Relaxed surfaces of CaGeN2 (Pca21)

Miller indices refer to the conventional cell with roughly a = 5.5 Å, b = 7.8 Å, c = 5.1 Å. A slab's termination, or an adsorbate's site, needn't be the most stable one. Unless it was free, the lattice is the bulk crystal's, which may come from another functional.

A (010) slab (8 Ca, 8 Ge and 16 N atoms), relaxed in r2SCAN:
32
Lattice="5.0746 0 0 0 5.4522 0 0 0 28.4612" pbc="T T F"
Ca 5.065 0.174 7.546
Ca 2.527 2.552 7.546
N 2.489 0.11 7.72
N 5.026 2.616 7.72
Ge 0.189 3.112 9.436
Ge 2.727 5.066 9.436
N 2.053 3.328 9.782
N 4.59 4.851 9.782
N 2.048 0.602 10.869
N 4.585 2.124 10.869
Ge 0.195 0.401 11.21
Ge 2.733 2.325 11.21
N 2.499 2.783 12.939
N 5.036 5.395 12.939
Ca 0.001 2.908 13.149
Ca 2.539 5.27 13.149
Ca 0.001 0.182 15.312
Ca 2.539 2.544 15.312
N 2.499 0.057 15.523
N 5.036 2.669 15.523
Ge 0.195 3.127 17.251
Ge 2.733 5.051 17.251
N 2.048 3.328 17.592
N 4.585 4.85 17.592
N 2.053 0.602 18.679
N 4.59 2.125 18.679
Ge 0.189 0.386 19.025
Ge 2.727 2.34 19.025
N 2.489 2.837 20.741
N 5.026 5.342 20.741
Ca 5.065 2.9 20.915
Ca 2.527 5.278 20.915

A (100) slab (8 Ca, 8 Ge and 16 N atoms), relaxed in r2SCAN:
32
Lattice="5.0746 0 0 0 7.8042 0 0 0 24.4143" pbc="T T F"
N 4.568 4.459 7.489
Ge 2.897 4.831 7.978
Ca 2.556 1.049 8.111
N 5.033 1.239 8.28
N 2.496 6.511 8.31
Ca 0.067 6.687 8.328
Ge 0.135 3.029 8.463
N 2.008 3.369 8.671
N 4.548 3.389 10.242
Ge 2.711 3.024 10.439
N 2.486 1.289 10.85
Ca 2.531 6.74 10.802
Ca 5.067 1.107 10.947
N 5.029 6.521 10.859
Ge 0.165 4.771 11.25
N 2.011 4.419 11.438
N 4.548 4.419 12.976
Ge 2.702 4.771 13.165
Ca 2.53 1.107 13.467
N 5.023 1.289 13.565
N 2.491 6.521 13.555
Ca 5.068 6.74 13.612
Ge 0.174 3.024 13.975
N 2.01 3.389 14.173
N 4.545 3.369 15.743
Ge 2.672 3.029 15.951
N 2.496 1.239 16.135
N 5.033 6.511 16.104
Ca 2.604 6.687 16.087
Ca 0.018 1.049 16.303
Ge 0.359 4.831 16.436
N 2.03 4.459 16.925
